Relaxed crystal structures

TbAl3(BO3)4 (R32), relaxed in r2SCAN:
{"group": "R32", "cell": {"a": 9.291, "c": 7.231}, "sites": [["Tb", "3a", 0, 0, 0], ["Al", "9d", 0.5558, 0, 0], ["B", "3b", 0, 0, 0.5], ["B", "9e", 0.4428, 0, 0.5], ["O", "9e", 0.5912, 0, 0.5], ["O", "9e", 0.8512, 0, 0.5], ["O", "18f", 0.0332, 0.2175, 0.1885]]}
